Relaxed structures from a DFT study of O3 adsorbed on bare CoSi2(111), ending in a Si-Co-Si trilayer

They can include metastable forms and reference structures, such as a clean host or a free molecule. Learned potentials proposed many of the starting structures, and made any amorphous part.

A slab (Co27O3Si54), relaxed in r2SCAN+rVV10 with the first 27 atoms held:
84
Lattice="11.2586 0 0 -5.6293 9.7502 0 0 0 25" pbc="T T F"
Si 0 0 5
Si 3.753 0 5
Si 7.506 0 5
Si -1.876 3.25 5
Si 1.876 3.25 5
Si 5.629 3.25 5
Si -3.753 6.5 5
Si 0 6.5 5
Si 3.753 6.5 5
Co 0 2.167 5.766
Co 3.753 2.167 5.766
Co 7.506 2.167 5.766
Co -1.876 5.417 5.766
Co 1.876 5.417 5.766
Co 5.629 5.417 5.766
Co -3.753 8.667 5.766
Co 0 8.667 5.766
Co 3.753 8.667 5.766
Si 1.876 1.083 6.532
Si 5.629 1.083 6.532
Si 9.382 1.083 6.532
Si 0 4.333 6.532
Si 3.753 4.333 6.532
Si 7.506 4.333 6.532
Si -1.876 7.583 6.532
Si 1.876 7.583 6.532
Si 5.629 7.583 6.532
Si -0.012 2.191 8.041
Si 3.749 2.158 8.033
Si 7.52 2.186 8.045
Si -1.884 5.41 8.016
Si 1.88 5.419 8.032
Si 5.651 5.424 8.033
Si -3.736 8.629 8.04
Si -0.01 8.644 8.045
Si 3.753 8.649 8.05
Co 1.863 1.072 8.819
Co 5.63 1.079 8.835
Co 9.391 1.085 8.836
Co 3.764 4.326 8.822
Co -0.009 4.375 8.849
Co 5.654 7.574 8.849
Co 7.518 4.359 8.863
Co -1.868 7.532 8.898
Co 1.852 7.563 8.888
Si 1.871 3.257 9.514
Si -1.88 9.736 9.527
Si 7.513 0.004 9.574
Si -1.863 3.259 9.622
Si 5.656 3.255 9.618
Si 3.772 6.491 9.576
Si 5.627 9.735 9.626
Si 7.501 6.5 9.736
Si -0.002 6.487 9.762
Si 1.851 1.045 11.102
Si 5.644 1.136 11.117
Si 9.4 1.083 11.123
Si 0.056 4.345 11.128
Si 3.816 4.295 11.09
Si 7.542 4.338 11.131
Si 5.657 7.555 11.144
Si -1.841 7.514 11.184
Si 1.855 7.562 11.177
Co 1.923 3.212 11.762
Co 3.742 6.489 11.848
Co -1.866 9.727 11.776
Co -1.828 3.256 11.916
Co 5.688 3.266 11.936
Co 1.876 9.749 11.852
Co 5.619 9.722 11.932
Co 7.466 6.511 12.155
Co -0.053 6.426 12.277
Si 0.034 2.143 12.523
Si 3.78 2.146 12.502
Si -3.749 8.745 12.54
Si 3.73 8.655 12.532
Si 7.551 2.146 12.56
Si 2.03 5.296 12.595
Si 5.52 5.391 12.582
Si 0.015 8.801 12.604
Si -1.903 5.257 12.82
O 0.974 5.58 13.745
O -0.322 7.747 13.739
O -2.98 5.913 13.797

A slab (Co27O3Si54), relaxed in r2SCAN+rVV10 with the first 27 atoms held:
84
Lattice="11.2586 0 0 -5.6293 9.7502 0 0 0 25" pbc="T T F"
Si 0 0 5
Si 3.753 0 5
Si 7.506 0 5
Si -1.876 3.25 5
Si 1.876 3.25 5
Si 5.629 3.25 5
Si -3.753 6.5 5
Si 0 6.5 5
Si 3.753 6.5 5
Co 0 2.167 5.766
Co 3.753 2.167 5.766
Co 7.506 2.167 5.766
Co -1.876 5.417 5.766
Co 1.876 5.417 5.766
Co 5.629 5.417 5.766
Co -3.753 8.667 5.766
Co 0 8.667 5.766
Co 3.753 8.667 5.766
Si 1.876 1.083 6.532
Si 5.629 1.083 6.532
Si 9.382 1.083 6.532
Si 0 4.333 6.532
Si 3.753 4.333 6.532
Si 7.506 4.333 6.532
Si -1.876 7.583 6.532
Si 1.876 7.583 6.532
Si 5.629 7.583 6.532
Si 3.747 2.143 8.04
Si 7.507 2.147 8.032
Si -1.857 5.409 8.03
Si 1.865 5.435 8.042
Si 5.638 5.422 8.037
Si -0.015 8.65 8.015
Si -3.746 8.664 8.033
Si 3.738 8.679 8.044
Si 0.013 2.177 8.062
Co 5.62 1.046 8.832
Co 3.734 4.331 8.82
Co 7.522 4.322 8.815
Co -1.871 7.569 8.822
Co 5.627 7.596 8.83
Co 1.897 1.064 8.888
Co 9.382 1.089 8.865
Co 0.023 4.367 8.899
Co 1.845 7.595 8.88
Si 5.631 3.239 9.544
Si 3.737 6.506 9.561
Si 7.495 6.49 9.603
Si 0.003 0.006 9.665
Si 7.511 0.008 9.681
Si 1.889 3.24 9.66
Si -1.857 3.261 9.653
Si -0.008 6.527 9.747
Si -1.869 9.706 9.695
Si 5.633 1.083 11.055
Si 3.799 4.341 11.097
Si 7.521 4.329 11.091
Si -1.93 7.5 11.053
Si 5.613 7.576 11.112
Si 1.949 1.023 11.197
Si 9.364 1.085 11.167
Si 0.072 4.39 11.205
Si 1.842 7.631 11.175
Co 5.651 3.234 11.813
Co 3.716 6.5 11.828
Co -1.812 3.265 11.949
Co 7.497 6.489 11.914
Co -0.007 0.012 11.965
Co 7.471 0.053 12.03
Co 1.976 3.204 11.972
Co -1.888 9.539 12.053
Co -0.088 6.585 12.162
Si 5.621 5.4 12.531
Si 0.034 2.169 12.571
Si 7.548 2.263 12.592
Si -2.005 5.346 12.588
Si -3.903 8.58 12.599
Si 3.754 8.677 12.569
Si 3.894 2.179 12.682
Si 1.965 5.364 12.692
O -0.814 8.209 13.182
Si 0.082 9.565 13.303
O 4.362 0.883 13.723
O 0.952 6.094 13.703

A slab (Co27O3Si54), relaxed in rev-vdW-DF2 with the first 27 atoms held:
84
Lattice="11.3464 0 0 -5.6732 9.8263 0 0 0 25.195" pbc="T T F"
Si 0 0 5.039
Si 3.782 0 5.039
Si 7.564 0 5.039
Si -1.891 3.275 5.039
Si 1.891 3.275 5.039
Si 5.673 3.275 5.039
Si -3.782 6.551 5.039
Si 0 6.551 5.039
Si 3.782 6.551 5.039
Co 0 2.184 5.811
Co 3.782 2.184 5.811
Co 7.565 2.184 5.811
Co -1.891 5.459 5.811
Co 1.891 5.459 5.811
Co 5.673 5.459 5.811
Co -3.782 8.735 5.811
Co 0 8.735 5.811
Co 3.782 8.735 5.811
Si 1.891 1.091 6.583
Si 5.673 1.091 6.583
Si 9.455 1.091 6.583
Si 0 4.367 6.583
Si 3.782 4.367 6.583
Si 7.564 4.367 6.583
Si -1.891 7.642 6.583
Si 1.891 7.642 6.583
Si 5.673 7.642 6.583
Si -0.029 2.2 8.107
Si 3.795 2.183 8.105
Si 7.569 2.186 8.094
Si -1.891 5.453 8.094
Si 1.894 5.468 8.101
Si 5.673 5.459 8.091
Si -3.776 8.723 8.105
Si 0.016 8.725 8.1
Si 3.775 8.727 8.101
Co 1.876 1.101 8.888
Co 5.699 1.075 8.934
Co 9.435 1.081 8.929
Co 0 4.389 8.929
Co 3.787 4.367 8.908
Co 7.561 4.369 8.901
Co -1.864 7.628 8.934
Co 5.676 7.638 8.908
Co 1.889 7.643 8.953
Si 3.775 0.004 9.645
Si 1.889 3.283 9.712
Si 5.677 3.28 9.709
Si 9.451 3.278 9.709
Si 3.793 6.545 9.73
Si 7.562 6.545 9.709
Si 5.665 9.824 9.712
Si 0.01 6.551 9.791
Si 1.896 9.817 9.791
Si 1.862 1.109 11.191
Si 5.689 1.108 11.232
Si 9.416 1.065 11.245
Si 0.004 4.414 11.244
Si 3.796 4.364 11.213
Si 7.558 4.371 11.198
Si -1.898 7.62 11.232
Si 1.91 7.631 11.24
Si 5.683 7.632 11.212
Co 3.739 0.024 11.938
Co -0.006 0.019 12.029
Co -1.871 3.264 12.012
Co 1.871 3.27 12.029
Co 5.674 3.275 12.03
Co -3.781 6.55 12.03
Co 3.782 6.551 12.057
Co 0.043 6.57 12.199
Co 1.895 9.779 12.199
Si 0.011 2.177 12.722
Si 3.76 2.201 12.675
Si 7.578 2.272 12.702
Si -1.961 5.403 12.701
Si 1.977 5.382 12.722
Si 5.674 5.458 12.743
Si -3.808 8.745 12.676
Si 3.891 8.697 12.723
Si -0.232 8.868 12.805
O -0.169 7.508 13.938
O 0.977 9.494 13.939
O 1.039 8.135 14.683

A slab (Co27O3Si54), relaxed in vdW-DF2 with the first 27 atoms held:
84
Lattice="11.6053 0 0 -5.8027 10.0505 0 0 0 25.77" pbc="T T F"
Si 0 0 5.154
Si 3.869 0 5.154
Si 7.737 0 5.154
Si -1.934 3.35 5.154
Si 1.934 3.35 5.154
Si 5.802 3.35 5.154
Si -3.869 6.7 5.154
Si 0 6.7 5.154
Si 3.869 6.7 5.154
Co 0 2.234 5.944
Co 3.869 2.234 5.944
Co 7.737 2.234 5.944
Co -1.934 5.584 5.944
Co 1.934 5.584 5.944
Co 5.802 5.584 5.944
Co -3.869 8.934 5.944
Co 0 8.934 5.944
Co 3.869 8.934 5.944
Si 1.934 1.116 6.733
Si 5.802 1.116 6.733
Si 9.671 1.116 6.733
Si 0 4.466 6.733
Si 3.869 4.466 6.733
Si 7.737 4.466 6.733
Si -1.934 7.817 6.733
Si 1.934 7.817 6.733
Si 5.802 7.817 6.733
Si 0.005 8.931 8.25
Si 0.004 2.23 8.294
Si 3.882 2.222 8.278
Si 7.729 2.222 8.278
Si -1.928 5.596 8.278
Si 1.936 5.594 8.277
Si 5.807 5.581 8.262
Si -3.852 8.927 8.278
Si 3.86 8.927 8.277
Co 1.951 1.107 9.143
Co 9.663 1.107 9.143
Co 0.004 4.478 9.142
Co 3.874 4.465 9.106
Co 7.739 4.465 9.107
Co 5.807 7.812 9.106
Co 5.806 1.083 9.153
Co -1.904 7.83 9.153
Co 1.913 7.829 9.153
Si 5.806 3.336 9.948
Si -3.855 6.704 9.948
Si 3.863 6.703 9.948
Si -1.934 3.35 9.968
Si 1.94 3.35 9.965
Si -5.8 10.045 9.965
Si 3.869 0 10.061
Si 7.745 -0.001 10.061
Si 0.004 6.693 10.061
Si 2.004 1.076 11.523
Si 5.808 1.087 11.492
Si 9.616 1.078 11.523
Si 0.006 4.533 11.522
Si 3.891 4.473 11.456
Si 7.726 4.473 11.457
Si -1.906 7.827 11.492
Si 1.919 7.826 11.493
Si 5.809 7.793 11.456
Co 0.005 0.033 12.326
Co -1.9 3.33 12.331
Co 1.908 3.328 12.326
Co 5.807 3.314 12.314
Co -3.835 6.714 12.314
Co 3.848 6.712 12.312
Co 0.005 6.704 12.504
Co -1.921 10.042 12.507
Co 1.933 10.044 12.503
Si 0.002 2.232 13.03
Si 3.84 2.379 13.045
Si 7.77 2.379 13.045
Si -2.043 5.482 13.045
Si 2.047 5.482 13.041
Si 5.805 5.582 13.027
Si -4.009 8.885 13.045
Si 4.012 8.886 13.041
O 0.003 7.337 14.381
Si 0.004 8.931 14.415
O -1.377 9.729 14.382
O 1.383 9.73 14.382

A slab (Co27O3Si54), relaxed in rev-vdW-DF2 with the first 27 atoms held:
84
Lattice="11.3464 0 0 -5.6732 9.8263 0 0 0 25.195" pbc="T T F"
Si 0 0 5.039
Si 3.782 0 5.039
Si 7.564 0 5.039
Si -1.891 3.275 5.039
Si 1.891 3.275 5.039
Si 5.673 3.275 5.039
Si -3.782 6.551 5.039
Si 0 6.551 5.039
Si 3.782 6.551 5.039
Co 0 2.184 5.811
Co 3.782 2.184 5.811
Co 7.565 2.184 5.811
Co -1.891 5.459 5.811
Co 1.891 5.459 5.811
Co 5.673 5.459 5.811
Co -3.782 8.735 5.811
Co 0 8.735 5.811
Co 3.782 8.735 5.811
Si 1.891 1.091 6.583
Si 5.673 1.091 6.583
Si 9.455 1.091 6.583
Si 0 4.367 6.583
Si 3.782 4.367 6.583
Si 7.564 4.367 6.583
Si -1.891 7.642 6.583
Si 1.891 7.642 6.583
Si 5.673 7.642 6.583
Si 3.777 2.211 8.009
Si -0.009 2.167 8.103
Si 7.589 2.183 8.096
Si -1.869 5.451 8.08
Si 1.881 5.474 8.091
Si 5.673 5.481 8.091
Si -3.777 8.711 8.116
Si 0.019 8.717 8.092
Si 3.79 8.727 8.083
Co 1.936 1.128 8.948
Co 5.629 1.107 8.924
Co 9.464 1.071 8.941
Co -0.008 4.375 8.939
Co 3.763 4.361 8.931
Co 7.609 4.397 8.909
Co 1.884 7.648 8.921
Co 5.672 7.64 8.947
Co -1.829 7.576 9.037
Si 5.752 3.373 9.633
Si -1.911 9.757 9.552
Si -1.881 3.259 9.743
Si 1.814 3.292 9.712
Si 3.742 6.557 9.743
Si 1.903 9.81 9.707
Si 0.032 6.521 9.802
Si 7.546 6.545 9.766
Si -5.663 9.82 9.76
Co 3.818 2.251 10.408
Si 5.895 1.238 11.098
Si 7.561 4.356 11.24
Si 3.782 4.47 11.228
Si 5.581 7.588 11.223
Si 1.861 7.674 11.215
O -2.489 9.424 11.249
Si 1.862 0.853 11.263
Si 9.417 1.028 11.262
Si 0.064 4.277 11.267
Si -2.106 7.691 11.404
Co 5.628 3.278 11.964
Co 7.447 0.003 12.128
Co 2.038 3.003 12.07
Co 9.475 3.224 12.054
Co 0.095 6.393 12.137
Co 3.651 6.561 12.127
Co 7.524 6.503 12.155
Co 5.647 9.794 12.15
Si -0.006 2.178 12.724
Si -1.936 5.328 12.718
O -0.918 8.043 12.676
Si 7.569 2.263 12.757
Si 1.9 5.185 12.758
Si 5.594 5.42 12.763
Si 3.716 8.755 12.768
Si 3.95 2.174 12.966
Si -4.396 8.358 13.141
Si -0.154 9.484 13.08
O 4.306 0.653 13.662

A slab (Co27O3Si54), relaxed in vdW-DF2 with the first 27 atoms held:
84
Lattice="11.6053 0 0 -5.8027 10.0505 0 0 0 25.77" pbc="T T F"
Si 0 0 5.154
Si 3.869 0 5.154
Si 7.737 0 5.154
Si -1.934 3.35 5.154
Si 1.934 3.35 5.154
Si 5.802 3.35 5.154
Si -3.869 6.7 5.154
Si 0 6.7 5.154
Si 3.869 6.7 5.154
Co 0 2.234 5.944
Co 3.869 2.234 5.944
Co 7.737 2.234 5.944
Co -1.934 5.584 5.944
Co 1.934 5.584 5.944
Co 5.802 5.584 5.944
Co -3.869 8.934 5.944
Co 0 8.934 5.944
Co 3.869 8.934 5.944
Si 1.934 1.116 6.733
Si 5.802 1.116 6.733
Si 9.671 1.116 6.733
Si 0 4.466 6.733
Si 3.869 4.466 6.733
Si 7.737 4.466 6.733
Si -1.934 7.817 6.733
Si 1.934 7.817 6.733
Si 5.802 7.817 6.733
Si 3.865 2.27 8.191
Si -0.017 2.214 8.281
Si 7.76 2.229 8.277
Si -1.906 5.565 8.259
Si 1.928 5.606 8.271
Si 5.808 5.607 8.273
Si -3.858 8.911 8.293
Si 0.024 8.913 8.271
Si 3.885 8.927 8.257
Co 5.747 1.124 9.137
Co 1.976 1.175 9.142
Co 3.854 4.478 9.139
Co 7.785 4.492 9.122
Co 1.937 7.831 9.124
Co 9.678 1.093 9.159
Co 0.003 4.471 9.153
Co 5.812 7.82 9.171
Co -1.86 7.732 9.258
Si -1.979 9.975 9.738
Si 5.889 3.447 9.881
Si -1.92 3.336 9.98
Si 1.862 3.364 9.958
Si 0.046 6.666 10.034
Si 3.833 6.711 9.987
Si 7.715 6.685 9.997
Si -5.793 10.044 10.008
Si 1.942 10.038 9.954
Co 3.906 2.33 10.653
Si 6.042 1.273 11.361
O -2.6 9.647 11.44
Si 1.873 0.87 11.516
Si 9.628 1.036 11.542
Si 0.097 4.339 11.549
Si 7.742 4.461 11.523
Si 3.873 4.573 11.498
Si 1.916 7.847 11.463
Si 5.706 7.757 11.51
Si -2.207 7.915 11.668
Co 5.76 3.344 12.266
Co 9.699 3.296 12.339
Co 7.605 -0.001 12.432
Co 2.094 3.031 12.397
Co 0.135 6.484 12.418
Co 3.726 6.705 12.419
Co 7.704 6.659 12.458
Co 5.768 10.01 12.464
O -0.94 8.247 12.861
Si -0.019 2.226 13.08
Si 7.753 2.321 13.065
Si 1.953 5.262 13.103
Si -1.974 5.443 13.054
Si 5.72 5.534 13.082
Si 3.785 8.952 13.1
Si 4.053 2.214 13.34
Si -0.172 9.662 13.397
Si -4.515 8.537 13.481
O 4.406 0.636 13.937
